Relaxed crystal structures

Sc3Pt4Al7 (C2/m), relaxed in r2SCAN:
{"group": "C2/m", "cell": {"a": 15.106, "b": 4.187, "c": 9.248, "beta": 125.61}, "sites": [["Sc", "2a", 0, 0, 0], ["Sc", "4i", 0.3037, 0, 0.2995], ["Pt", "4i", 0.113, 0, 0.8372], ["Pt", "4i", 0.337, 0, 0.7228], ["Al", "2c", 0, 0, 0.5], ["Al", "4i", 0.1534, 0, 0.4191], ["Al", "4i", 0.3162, 0, 0.9733], ["Al", "4i", 0.494, 0, 0.6991]]}

CaPtAl3 (I4mm), relaxed in r2SCAN:
{"group": "I4mm", "cell": {"a": 4.228, "c": 10.98}, "sites": [["Ca", "2a", 0, 0, 0], ["Pt", "2a", 0, 0, 0.3786], ["Al", "2a", 0, 0, 0.6021], ["Al", "4b", 0, 0.5, 0.2567]]}

MgPt2Al (Fm-3m), relaxed in r2SCAN:
{"group": "Fm-3m", "cell": {"a": 6.189}, "sites": [["Mg", "4a", 0, 0, 0], ["Al", "4b", 0.5, 0.5, 0.5], ["Pt", "8c", 0.25, 0.25, 0.25]]}
